Relaxed crystal structures

CsRbSn2I6 (Fm-3m), relaxed in r2SCAN+rVV10:
{"group": "Fm-3m", "cell": {"a": 12.298}, "sites": [["Rb", "4a", 0, 0, 0], ["Cs", "4b", 0.5, 0.5, 0.5], ["Sn", "8c", 0.25, 0.25, 0.25], ["I", "24d", 0, 0.25, 0.25]]}

Rb2AuI7 (I4/mmm), relaxed in r2SCAN+rVV10:
{"group": "I4/mmm", "cell": {"a": 8.592, "c": 12.277}, "sites": [["Rb", "4d", 0, 0.5, 0.25], ["Au", "2a", 0, 0, 0], ["I", "2b", 0, 0, 0.5], ["I", "8h", 0.2198, 0.2198, 0], ["I", "4e", 0, 0, 0.263]]}

RbInSnI6 (Imma), relaxed in r2SCAN+rVV10:
{"group": "Imma", "cell": {"a": 11.195, "b": 10.765, "c": 15.462}, "sites": [["Rb", "4e", 0, 0.25, 0.658], ["Sn", "4a", 0, 0, 0], ["In", "4c", 0.25, 0.25, 0.25], ["I", "4e", 0, 0.25, 0.8959], ["I", "4e", 0, 0.25, 0.3102], ["I", "16j", 0.2202, 0.0549, 0.1221]]}
